Relaxed structures: Pd(111) on SnO2(101) (rutile structure)

The metal film is strained to fit the substrate, and the learned potential PET-MAD placed it. DFT then relaxed the substrate's upper half and the film's two nearest planes, with the rest of the film rigid.

The substrate's slab alone (64 O and 32 Sn atoms), relaxed in r2SCAN+rVV10:
96
Lattice="0 -9.4919 0 11.4451 -4.746 0 0 0 29.2812" pbc="T T F"
O 6.706 -10.986 5.5
O 3.845 -10.373 5.5
O 9.567 -10.373 5.5
O 0.983 -6.239 5.5
O 6.706 -6.239 5.5
O 3.845 -5.627 5.5
O 9.567 -5.627 5.5
O 0.983 -1.494 5.5
Sn 10.806 -11.682 6.372
Sn 2.222 -9.676 6.372
Sn 7.945 -9.676 6.372
Sn 5.083 -6.936 6.372
Sn 10.806 -6.936 6.372
Sn 2.222 -4.93 6.372
Sn 7.945 -4.93 6.372
Sn 5.083 -2.191 6.372
O 9.096 -12.774 7.063
O 0.512 -8.584 7.063
O 6.234 -8.584 7.063
O 3.373 -8.028 7.063
O 9.096 -8.028 7.063
O 0.512 -3.838 7.063
O 6.234 -3.838 7.063
O 3.373 -3.282 7.063
O 4.89 -10.946 8.25
O 10.613 -10.946 8.25
O 7.751 -10.412 8.251
O 4.89 -6.2 8.25
O 10.613 -6.2 8.25
O 2.029 -5.666 8.251
O 7.751 -5.666 8.251
O 2.029 -0.92 8.251
Sn 8.941 -11.911 8.975
Sn 0.357 -9.447 8.975
Sn 6.079 -9.447 8.975
Sn 3.218 -7.165 8.975
Sn 8.941 -7.165 8.975
Sn 0.357 -4.701 8.975
Sn 6.079 -4.701 8.975
Sn 3.218 -2.419 8.975
O 10.15 -13.316 9.797
O 4.428 -8.57 9.797
O 10.15 -8.57 9.797
O 1.567 -8.041 9.797
O 7.289 -8.041 9.797
O 4.428 -3.824 9.797
O 1.567 -3.295 9.797
O 7.289 -3.295 9.797
O 8.846 -10.969 10.83
O 5.985 -10.388 10.83
O 3.124 -6.223 10.83
O 8.846 -6.223 10.83
O 0.262 -5.642 10.83
O 5.985 -5.642 10.83
O 3.124 -1.477 10.83
O 0.262 -0.896 10.83
Sn 7.174 -11.819 11.647
Sn 4.313 -9.537 11.647
Sn 10.035 -9.537 11.647
Sn 1.452 -7.073 11.648
Sn 7.174 -7.073 11.647
Sn 4.313 -4.792 11.647
Sn 10.035 -4.792 11.647
Sn 1.452 -2.327 11.647
O 11.218 -12.775 12.368
O 2.634 -8.581 12.368
O 8.356 -8.581 12.368
O 5.495 -8.029 12.368
O 11.218 -8.029 12.368
O 2.634 -3.836 12.368
O 8.356 -3.836 12.368
O 5.495 -3.283 12.368
O 7.021 -10.96 13.56
O 4.16 -10.397 13.56
O 9.882 -10.397 13.56
O 1.299 -6.214 13.56
O 7.021 -6.214 13.56
O 4.16 -5.651 13.56
O 9.882 -5.651 13.56
O 1.299 -1.468 13.56
Sn 11.029 -12.047 14.249
Sn 2.445 -9.309 14.249
Sn 8.168 -9.309 14.249
Sn 5.307 -7.301 14.249
Sn 11.029 -7.301 14.249
Sn 2.445 -4.563 14.249
Sn 8.168 -4.563 14.249
Sn 5.307 -2.556 14.249
O 9.404 -12.743 15.119
O 0.82 -8.614 15.119
O 6.543 -8.614 15.119
O 3.682 -7.997 15.119
O 9.404 -7.997 15.119
O 0.82 -3.868 15.119
O 6.543 -3.868 15.119
O 3.682 -3.251 15.119

The strained film alone (68 Pd atoms), relaxed in r2SCAN+rVV10:
68
Lattice="0 -9.4919 0 11.4451 -4.746 0 0 0 29.2812" pbc="T T F"
Pd 10.906 -11.27 17.249
Pd 8.213 -10.712 17.249
Pd 5.52 -10.153 17.249
Pd 2.827 -9.595 17.249
Pd 0.135 -9.037 17.249
Pd 10.233 -8.757 17.249
Pd 7.54 -8.199 17.249
Pd 4.847 -7.641 17.249
Pd 2.154 -7.082 17.249
Pd 9.56 -6.245 17.249
Pd 6.867 -5.687 17.249
Pd 4.174 -5.128 17.249
Pd 1.481 -4.57 17.249
Pd 8.887 -3.732 17.249
Pd 6.194 -3.174 17.249
Pd 3.501 -2.616 17.249
Pd 0.808 -2.057 17.249
Pd 10.283 -12.757 19.522
Pd 7.59 -12.199 19.522
Pd 9.61 -10.245 19.522
Pd 6.917 -9.686 19.522
Pd 4.224 -9.128 19.522
Pd 1.531 -8.57 19.522
Pd 8.937 -7.732 19.522
Pd 6.244 -7.174 19.522
Pd 3.551 -6.615 19.522
Pd 0.858 -6.057 19.522
Pd 10.956 -5.778 19.522
Pd 8.263 -5.22 19.522
Pd 5.57 -4.661 19.522
Pd 2.877 -4.103 19.522
Pd 0.184 -3.545 19.522
Pd 4.897 -2.149 19.522
Pd 2.204 -1.59 19.522
Pd 9.022 -11.733 21.777
Pd 6.329 -11.175 21.777
Pd 3.636 -10.616 21.777
Pd 11.042 -9.779 21.777
Pd 8.349 -9.22 21.777
Pd 5.656 -8.662 21.777
Pd 2.963 -8.104 21.777
Pd 0.27 -7.545 21.777
Pd 10.369 -7.266 21.777
Pd 7.676 -6.708 21.777
Pd 4.983 -6.149 21.777
Pd 2.29 -5.591 21.777
Pd 9.696 -4.753 21.777
Pd 7.003 -4.195 21.777
Pd 4.31 -3.637 21.777
Pd 1.617 -3.078 21.777
Pd 0.944 -0.566 21.777
Pd 11.267 -13.78 24.024
Pd 10.593 -11.268 24.024
Pd 7.9 -10.709 24.024
Pd 5.207 -10.151 24.024
Pd 2.514 -9.593 24.024
Pd 9.92 -8.755 24.024
Pd 7.227 -8.197 24.024
Pd 4.534 -7.638 24.024
Pd 1.841 -7.08 24.024
Pd 9.247 -6.242 24.024
Pd 6.554 -5.684 24.024
Pd 3.861 -5.126 24.024
Pd 1.168 -4.567 24.024
Pd 8.574 -3.73 24.024
Pd 5.881 -3.172 24.024
Pd 3.188 -2.613 24.024
Pd 0.495 -2.055 24.024
